Relaxed structures from a DFT study of Ti(C6H6)2 adsorbed on Al-terminated γ-TiAl(110)

They can include metastable forms and reference structures, such as a clean host or a free molecule. Learned potentials proposed many of the starting structures, and made any amorphous part.

A slab (Al64C12H12Ti49), relaxed in rev-vdW-DF2 with the first 64 atoms held:
137
Lattice="13.8647 0 0 -4.3372 13.1689 0 0 0 27.5" pbc="T T F"
Al 5.795 0.823 6
Al 12.727 0.823 6
Al 3.519 2.469 6
Al 10.452 2.469 6
Al 1.244 4.115 6
Al 8.177 4.115 6
Al -1.031 5.761 6
Al 5.901 5.761 6
Al 3.626 7.407 6
Al 10.559 7.407 6
Al 1.351 9.054 6
Al 8.283 9.054 6
Al -0.924 10.7 6
Al 6.008 10.7 6
Al -3.2 12.346 6
Al 3.733 12.346 6
Ti 3.466 0 7.404
Ti 10.399 0 7.404
Ti 1.191 1.646 7.404
Ti 8.123 1.646 7.404
Ti -1.084 3.292 7.404
Ti 5.848 3.292 7.404
Ti 3.573 4.938 7.404
Ti 10.505 4.938 7.404
Ti 1.298 6.584 7.404
Ti 8.23 6.584 7.404
Ti -0.978 8.23 7.404
Ti 5.955 8.23 7.404
Ti -3.253 9.877 7.404
Ti 3.679 9.877 7.404
Ti 1.404 11.523 7.404
Ti 8.337 11.523 7.404
Al 5.795 0.823 8.808
Al 12.727 0.823 8.808
Al 3.519 2.469 8.808
Al 10.452 2.469 8.808
Al 1.244 4.115 8.808
Al 8.177 4.115 8.808
Al -1.031 5.761 8.808
Al 5.901 5.761 8.808
Al 3.626 7.407 8.808
Al 10.559 7.407 8.808
Al 1.351 9.054 8.808
Al 8.283 9.054 8.808
Al -0.924 10.7 8.808
Al 6.008 10.7 8.808
Al -3.2 12.346 8.808
Al 3.733 12.346 8.808
Ti 3.466 0 10.212
Ti 10.399 0 10.212
Ti 1.191 1.646 10.212
Ti 8.123 1.646 10.212
Ti -1.084 3.292 10.212
Ti 5.848 3.292 10.212
Ti 3.573 4.938 10.212
Ti 10.505 4.938 10.212
Ti 1.298 6.584 10.212
Ti 8.23 6.584 10.212
Ti -0.978 8.23 10.212
Ti 5.955 8.23 10.212
Ti -3.253 9.877 10.212
Ti 3.679 9.877 10.212
Ti 1.404 11.523 10.212
Ti 8.337 11.523 10.212
Al 5.791 0.826 11.632
Al 12.725 0.819 11.627
Al 3.519 2.469 11.631
Al 10.45 2.467 11.63
Al 1.244 4.115 11.633
Al 8.177 4.115 11.632
Al -1.03 5.761 11.632
Al 5.904 5.763 11.63
Al 3.629 7.41 11.628
Al 10.563 7.404 11.632
Al 1.352 9.055 11.63
Al 8.287 9.051 11.628
Al -0.924 10.699 11.632
Al 6.008 10.699 11.627
Al -3.2 12.343 11.63
Al 3.73 12.348 11.628
Ti 1.185 1.642 13.046
Ti 8.117 1.646 13.049
Ti 12.78 3.284 13.046
Ti 3.574 4.945 13.046
Ti 1.304 6.586 13.047
Ti 8.237 6.583 13.049
Ti 5.962 8.236 13.044
Ti -3.25 9.87 13.049
Ti 3.683 9.884 13.044
Ti 1.402 11.528 13.049
Ti 8.333 11.514 13.043
Ti 6.054 13.162 13.043
Ti 3.459 0 13.055
Ti 5.846 3.298 13.055
Ti 10.509 4.931 13.055
Ti -0.97 8.229 13.055
Al 5.789 0.827 14.369
Al 12.716 0.808 14.358
Al 3.514 2.472 14.363
Al 10.447 2.458 14.364
Al 1.244 4.114 14.385
Al 8.177 4.115 14.369
Al -1.024 5.756 14.364
Al 5.907 5.772 14.364
Al 3.636 7.421 14.359
Al 10.565 7.402 14.37
Al 1.36 9.06 14.364
Al 8.287 9.051 14.366
Al -0.924 10.699 14.369
Al 6.008 10.699 14.366
Al -3.208 12.337 14.363
Al 3.729 12.348 14.366
H 1.037 1.74 16.49
H -0.987 3.209 16.548
H 3.429 5.036 16.508
H 1.403 6.503 16.563
C 0.68 2.127 17.447
C -0.475 2.964 17.48
C 2.943 5.246 17.462
C 1.789 6.084 17.495
Ti 1.25 4.088 18.468
H 2.281 1.214 18.611
C 1.382 1.83 18.645
H 4.301 3.999 18.626
C -0.929 3.504 18.713
H 12.071 4.167 18.73
C 3.436 4.662 18.66
C 1.127 6.339 18.726
H 0.227 6.954 18.742
C 0.935 2.378 19.884
C -0.223 3.215 19.917
C 2.769 4.909 19.896
C 1.614 5.75 19.929
H 1.478 2.166 20.802
H 3.135 4.453 20.814
H -0.559 3.639 20.861
H 1.1 5.931 20.871

A slab (Al64C12H12Ti49), relaxed in rev-vdW-DF2 with the first 64 atoms held:
137
Lattice="13.8647 0 0 -4.3372 13.1689 0 0 0 27.5" pbc="T T F"
Al 5.795 0.823 6
Al 12.727 0.823 6
Al 3.519 2.469 6
Al 10.452 2.469 6
Al 1.244 4.115 6
Al 8.177 4.115 6
Al -1.031 5.761 6
Al 5.901 5.761 6
Al 3.626 7.407 6
Al 10.559 7.407 6
Al 1.351 9.054 6
Al 8.283 9.054 6
Al -0.924 10.7 6
Al 6.008 10.7 6
Al -3.2 12.346 6
Al 3.733 12.346 6
Ti 3.466 0 7.404
Ti 10.399 0 7.404
Ti 1.191 1.646 7.404
Ti 8.123 1.646 7.404
Ti -1.084 3.292 7.404
Ti 5.848 3.292 7.404
Ti 3.573 4.938 7.404
Ti 10.505 4.938 7.404
Ti 1.298 6.584 7.404
Ti 8.23 6.584 7.404
Ti -0.978 8.23 7.404
Ti 5.955 8.23 7.404
Ti -3.253 9.877 7.404
Ti 3.679 9.877 7.404
Ti 1.404 11.523 7.404
Ti 8.337 11.523 7.404
Al 5.795 0.823 8.808
Al 12.727 0.823 8.808
Al 3.519 2.469 8.808
Al 10.452 2.469 8.808
Al 1.244 4.115 8.808
Al 8.177 4.115 8.808
Al -1.031 5.761 8.808
Al 5.901 5.761 8.808
Al 3.626 7.407 8.808
Al 10.559 7.407 8.808
Al 1.351 9.054 8.808
Al 8.283 9.054 8.808
Al -0.924 10.7 8.808
Al 6.008 10.7 8.808
Al -3.2 12.346 8.808
Al 3.733 12.346 8.808
Ti 3.466 0 10.212
Ti 10.399 0 10.212
Ti 1.191 1.646 10.212
Ti 8.123 1.646 10.212
Ti -1.084 3.292 10.212
Ti 5.848 3.292 10.212
Ti 3.573 4.938 10.212
Ti 10.505 4.938 10.212
Ti 1.298 6.584 10.212
Ti 8.23 6.584 10.212
Ti -0.978 8.23 10.212
Ti 5.955 8.23 10.212
Ti -3.253 9.877 10.212
Ti 3.679 9.877 10.212
Ti 1.404 11.523 10.212
Ti 8.337 11.523 10.212
Al 5.794 0.821 11.63
Al 12.724 0.825 11.628
Al 3.517 2.466 11.627
Al 10.448 2.472 11.632
Al 1.242 4.114 11.63
Al 8.176 4.116 11.632
Al -1.031 5.761 11.631
Al 5.901 5.761 11.634
Al 3.627 7.407 11.631
Al 10.56 7.409 11.63
Al 1.355 9.051 11.632
Al 8.286 9.057 11.627
Al -0.921 10.697 11.628
Al 6.009 10.702 11.63
Al -3.2 12.346 11.627
Al 3.733 12.346 11.632
Ti 10.396 0.006 13.049
Ti 1.184 1.64 13.044
Ti 5.841 3.289 13.046
Ti 12.774 3.293 13.049
Ti 3.572 4.931 13.046
Ti 8.231 6.592 13.046
Ti -0.971 8.23 13.049
Ti 5.961 8.234 13.046
Ti -3.246 9.883 13.044
Ti 1.407 11.517 13.049
Ti 8.34 11.532 13.044
Ti -0.875 13.16 13.044
Ti 8.116 1.647 13.055
Ti 10.502 4.945 13.055
Ti 1.301 6.578 13.055
Ti 3.687 9.876 13.055
Al 5.786 0.815 14.364
Al 12.723 0.826 14.366
Al 3.509 2.455 14.359
Al 10.446 2.474 14.369
Al 1.239 4.105 14.364
Al 8.171 4.12 14.363
Al -1.031 5.761 14.369
Al 5.901 5.762 14.386
Al 3.632 7.403 14.363
Al 10.563 7.418 14.364
Al 1.357 9.049 14.369
Al 8.294 9.068 14.358
Al -0.921 10.697 14.366
Al 6.017 10.708 14.364
Al -3.2 12.346 14.366
Al 3.733 12.346 14.369
H 5.712 3.39 16.527
H 3.683 4.854 16.531
H 8.105 6.685 16.528
H 6.079 8.151 16.518
C 5.342 3.793 17.471
C 4.185 4.628 17.474
C 7.604 6.915 17.47
C 6.448 7.751 17.464
Ti 5.894 5.774 18.465
H 6.928 2.906 18.674
C 6.028 3.52 18.685
C 3.713 5.19 18.69
H 8.941 5.695 18.684
H 2.847 5.851 18.683
C 8.075 6.357 18.688
C 5.763 8.03 18.677
H 4.863 8.644 18.663
C 5.561 4.089 19.906
C 4.403 4.924 19.909
C 7.386 6.628 19.906
C 6.228 7.465 19.9
H 6.093 3.894 20.836
H 4.053 5.365 20.84
H 7.735 6.191 20.839
H 5.697 7.664 20.829

A slab (Al64C12H12Ti49), relaxed in rev-vdW-DF2 with the first 64 atoms held:
137
Lattice="13.8647 0 0 -4.3372 13.1689 0 0 0 27.5" pbc="T T F"
Al 5.795 0.823 6
Al 12.727 0.823 6
Al 3.519 2.469 6
Al 10.452 2.469 6
Al 1.244 4.115 6
Al 8.177 4.115 6
Al -1.031 5.761 6
Al 5.901 5.761 6
Al 3.626 7.407 6
Al 10.559 7.407 6
Al 1.351 9.054 6
Al 8.283 9.054 6
Al -0.924 10.7 6
Al 6.008 10.7 6
Al -3.2 12.346 6
Al 3.733 12.346 6
Ti 3.466 0 7.404
Ti 10.399 0 7.404
Ti 1.191 1.646 7.404
Ti 8.123 1.646 7.404
Ti -1.084 3.292 7.404
Ti 5.848 3.292 7.404
Ti 3.573 4.938 7.404
Ti 10.505 4.938 7.404
Ti 1.298 6.584 7.404
Ti 8.23 6.584 7.404
Ti -0.978 8.23 7.404
Ti 5.955 8.23 7.404
Ti -3.253 9.877 7.404
Ti 3.679 9.877 7.404
Ti 1.404 11.523 7.404
Ti 8.337 11.523 7.404
Al 5.795 0.823 8.808
Al 12.727 0.823 8.808
Al 3.519 2.469 8.808
Al 10.452 2.469 8.808
Al 1.244 4.115 8.808
Al 8.177 4.115 8.808
Al -1.031 5.761 8.808
Al 5.901 5.761 8.808
Al 3.626 7.407 8.808
Al 10.559 7.407 8.808
Al 1.351 9.054 8.808
Al 8.283 9.054 8.808
Al -0.924 10.7 8.808
Al 6.008 10.7 8.808
Al -3.2 12.346 8.808
Al 3.733 12.346 8.808
Ti 3.466 0 10.212
Ti 10.399 0 10.212
Ti 1.191 1.646 10.212
Ti 8.123 1.646 10.212
Ti -1.084 3.292 10.212
Ti 5.848 3.292 10.212
Ti 3.573 4.938 10.212
Ti 10.505 4.938 10.212
Ti 1.298 6.584 10.212
Ti 8.23 6.584 10.212
Ti -0.978 8.23 10.212
Ti 5.955 8.23 10.212
Ti -3.253 9.877 10.212
Ti 3.679 9.877 10.212
Ti 1.404 11.523 10.212
Ti 8.337 11.523 10.212
Al 5.797 0.825 11.63
Al 12.728 0.822 11.632
Al 3.522 2.472 11.627
Al 10.456 2.466 11.631
Al 1.245 4.117 11.63
Al 8.18 4.113 11.628
Al -1.031 5.761 11.632
Al 5.901 5.761 11.627
Al 3.623 7.41 11.629
Al 10.558 7.405 11.63
Al 1.347 9.056 11.632
Al 8.281 9.05 11.627
Al -0.924 10.7 11.631
Al 6.006 10.698 11.63
Al -3.199 12.346 11.634
Al 3.733 12.346 11.632
Ti 3.468 0.007 13.045
Ti 1.198 1.648 13.046
Ti 8.13 1.646 13.048
Ti 5.856 3.298 13.043
Ti 3.576 4.947 13.044
Ti 10.508 4.931 13.049
Ti 1.295 6.59 13.049
Ti 8.227 6.575 13.043
Ti 5.948 8.225 13.044
Ti 3.674 9.877 13.049
Ti 10.606 9.873 13.045
Ti 8.337 11.515 13.047
Ti -1.077 3.29 13.055
Ti -0.985 8.231 13.055
Ti 1.402 11.529 13.055
Ti 6.066 13.162 13.055
Al 5.801 0.834 14.363
Al 12.734 0.818 14.364
Al 3.531 2.483 14.358
Al 10.458 2.465 14.369
Al 1.253 4.122 14.364
Al 8.18 4.112 14.366
Al -1.031 5.761 14.369
Al 5.902 5.761 14.366
Al 3.623 7.41 14.367
Al 10.55 7.398 14.363
Al 8.274 9.039 14.358
Al 1.345 9.058 14.369
Al -0.929 10.704 14.363
Al 6.004 10.689 14.365
Al -3.198 12.345 14.387
Al 3.734 12.346 14.369
H 3.43 0.051 16.528
H 1.397 1.508 16.519
H 10.569 9.905 16.519
H 8.537 11.364 16.524
C 2.927 0.276 17.47
C 1.766 1.106 17.464
C 10.199 10.307 17.464
C 9.04 11.14 17.466
Ti -3.117 12.291 18.458
C 1.076 1.376 18.676
H 0.173 1.987 18.663
H -2.077 9.424 18.667
C -2.979 10.036 18.677
C 8.568 11.702 18.682
H -0.07 12.228 18.682
H 7.7 12.36 18.676
C -0.939 12.885 18.687
C 1.542 0.81 19.898
C -3.446 10.604 19.899
C 9.258 11.437 19.901
C -1.633 13.148 19.904
H 1.008 1.003 20.827
H -2.914 10.411 20.828
H 8.908 11.877 20.833
H -1.283 12.71 20.837

A slab (Al64C12H12Ti49), relaxed in rev-vdW-DF2 with the first 64 atoms held:
137
Lattice="13.8647 0 0 -4.3372 13.1689 0 0 0 27.5" pbc="T T F"
Al 5.795 0.823 6
Al 12.727 0.823 6
Al 3.519 2.469 6
Al 10.452 2.469 6
Al 1.244 4.115 6
Al 8.177 4.115 6
Al -1.031 5.761 6
Al 5.901 5.761 6
Al 3.626 7.407 6
Al 10.559 7.407 6
Al 1.351 9.054 6
Al 8.283 9.054 6
Al -0.924 10.7 6
Al 6.008 10.7 6
Al -3.2 12.346 6
Al 3.733 12.346 6
Ti 3.466 0 7.404
Ti 10.399 0 7.404
Ti 1.191 1.646 7.404
Ti 8.123 1.646 7.404
Ti -1.084 3.292 7.404
Ti 5.848 3.292 7.404
Ti 3.573 4.938 7.404
Ti 10.505 4.938 7.404
Ti 1.298 6.584 7.404
Ti 8.23 6.584 7.404
Ti -0.978 8.23 7.404
Ti 5.955 8.23 7.404
Ti -3.253 9.877 7.404
Ti 3.679 9.877 7.404
Ti 1.404 11.523 7.404
Ti 8.337 11.523 7.404
Al 5.795 0.823 8.808
Al 12.727 0.823 8.808
Al 3.519 2.469 8.808
Al 10.452 2.469 8.808
Al 1.244 4.115 8.808
Al 8.177 4.115 8.808
Al -1.031 5.761 8.808
Al 5.901 5.761 8.808
Al 3.626 7.407 8.808
Al 10.559 7.407 8.808
Al 1.351 9.054 8.808
Al 8.283 9.054 8.808
Al -0.924 10.7 8.808
Al 6.008 10.7 8.808
Al -3.2 12.346 8.808
Al 3.733 12.346 8.808
Ti 3.466 0 10.212
Ti 10.399 0 10.212
Ti 1.191 1.646 10.212
Ti 8.123 1.646 10.212
Ti -1.084 3.292 10.212
Ti 5.848 3.292 10.212
Ti 3.573 4.938 10.212
Ti 10.505 4.938 10.212
Ti 1.298 6.584 10.212
Ti 8.23 6.584 10.212
Ti -0.978 8.23 10.212
Ti 5.955 8.23 10.212
Ti -3.253 9.877 10.212
Ti 3.679 9.877 10.212
Ti 1.404 11.523 10.212
Ti 8.337 11.523 10.212
Al 5.791 0.826 11.632
Al 12.725 0.82 11.627
Al 3.519 2.469 11.631
Al 10.45 2.468 11.63
Al 1.244 4.115 11.634
Al 8.177 4.115 11.631
Al -1.03 5.761 11.632
Al 5.904 5.763 11.63
Al 3.628 7.411 11.627
Al 10.563 7.404 11.631
Al 1.352 9.056 11.63
Al 8.286 9.051 11.628
Al -0.924 10.699 11.631
Al 6.008 10.7 11.627
Al -3.2 12.343 11.63
Al 3.729 12.348 11.629
Ti 1.185 1.642 13.045
Ti 8.117 1.647 13.049
Ti 12.781 3.285 13.047
Ti 3.574 4.945 13.045
Ti 1.304 6.586 13.047
Ti 8.237 6.584 13.048
Ti 5.962 8.237 13.043
Ti -3.251 9.87 13.048
Ti 3.682 9.885 13.044
Ti 1.401 11.528 13.049
Ti 8.333 11.514 13.043
Ti 6.054 13.163 13.044
Ti 3.459 0 13.055
Ti 5.845 3.299 13.055
Ti 10.509 4.932 13.054
Ti -0.971 8.229 13.055
Al 5.789 0.827 14.369
Al 12.717 0.808 14.358
Al 3.514 2.473 14.363
Al 10.448 2.459 14.365
Al 1.246 4.114 14.386
Al 8.177 4.116 14.369
Al -1.025 5.756 14.364
Al 5.907 5.773 14.363
Al 3.637 7.421 14.358
Al 10.564 7.403 14.369
Al 1.359 9.06 14.365
Al 8.287 9.051 14.366
Al -0.925 10.699 14.369
Al 6.008 10.7 14.366
Al -3.209 12.336 14.363
Al 3.729 12.348 14.367
H 1.167 1.657 16.513
H -0.866 3.116 16.526
H 3.55 4.954 16.518
H 1.525 6.424 16.526
C 0.797 2.055 17.459
C -0.363 2.886 17.467
C 3.053 5.177 17.464
C 1.898 6.016 17.468
Ti 1.345 4.033 18.46
H 2.387 1.167 18.657
C 1.485 1.779 18.671
C -0.835 3.441 18.686
H 4.392 3.947 18.664
H 12.161 4.099 18.683
C 3.528 4.611 18.676
C 1.218 6.288 18.685
H 0.319 6.904 18.679
C 1.018 2.341 19.895
C -0.143 3.172 19.902
C 2.844 4.876 19.899
C 1.688 5.717 19.903
H 1.551 2.144 20.823
H -0.493 3.608 20.836
H 3.196 4.433 20.828
H 1.162 5.911 20.835
